Relaxed crystal structures

Cu2OF2 (Fddd), relaxed in r2SCAN+U:
{"group": "Fddd", "origin": 2, "cell": {"a": 5.975, "b": 9.576, "c": 10.154}, "sites": [["Cu", "16c", 0, 0, 0], ["O", "8a", 0.125, 0.125, 0.125], ["F", "16g", 0.125, 0.125, 0.3807]]}

CuMnCl3 (R-3), relaxed in r2SCAN+U:
{"group": "R-3", "cell": {"a": 6.451, "c": 18.258}, "sites": [["Cu", "6c", 0, 0, 0.0727], ["Mn", "6c", 0, 0, 0.3346], ["Cl", "18f", 0.0024, 0.3517, 0.9205]]}

CuMnCl3 (C2/c), relaxed in r2SCAN+U:
{"group": "C2/c", "cell": {"a": 11.944, "b": 11.173, "c": 6.54, "beta": 100.28}, "sites": [["Mn", "4e", 0, 0.9106, 0.25], ["Mn", "4e", 0, 0.2653, 0.25], ["Cu", "8f", 0.3367, 0.0898, 0.1994], ["Cl", "8f", 0.117, 0.0838, 0.1228], ["Cl", "8f", 0.3802, 0.2596, 0.3913], ["Cl", "8f", 0.3702, 0.0891, 0.8676]]}

Cu2MnI4 (I-42m), relaxed in r2SCAN+U:
{"group": "I-42m", "cell": {"a": 6.114, "c": 12.246}, "sites": [["Cu", "4d", 0, 0.5, 0.25], ["Mn", "2a", 0, 0, 0], ["I", "8i", 0.2405, 0.2405, 0.3724]]}

Cu2MnSnS4 (I-42m), relaxed in r2SCAN+U:
{"group": "I-42m", "cell": {"a": 5.526, "c": 10.831}, "sites": [["Cu", "4d", 0, 0.5, 0.25], ["Mn", "2a", 0, 0, 0], ["Sn", "2b", 0, 0, 0.5], ["S", "8i", 0.2486, 0.2486, 0.366]]}

Cu2FeI4 (I-42m), relaxed in HSE06:
{"group": "I-42m", "cell": {"a": 6.146, "c": 12.222}, "sites": [["Cu", "4d", 0, 0.5, 0.25], ["Fe", "2a", 0, 0, 0], ["I", "8i", 0.2505, 0.2505, 0.3733]]}
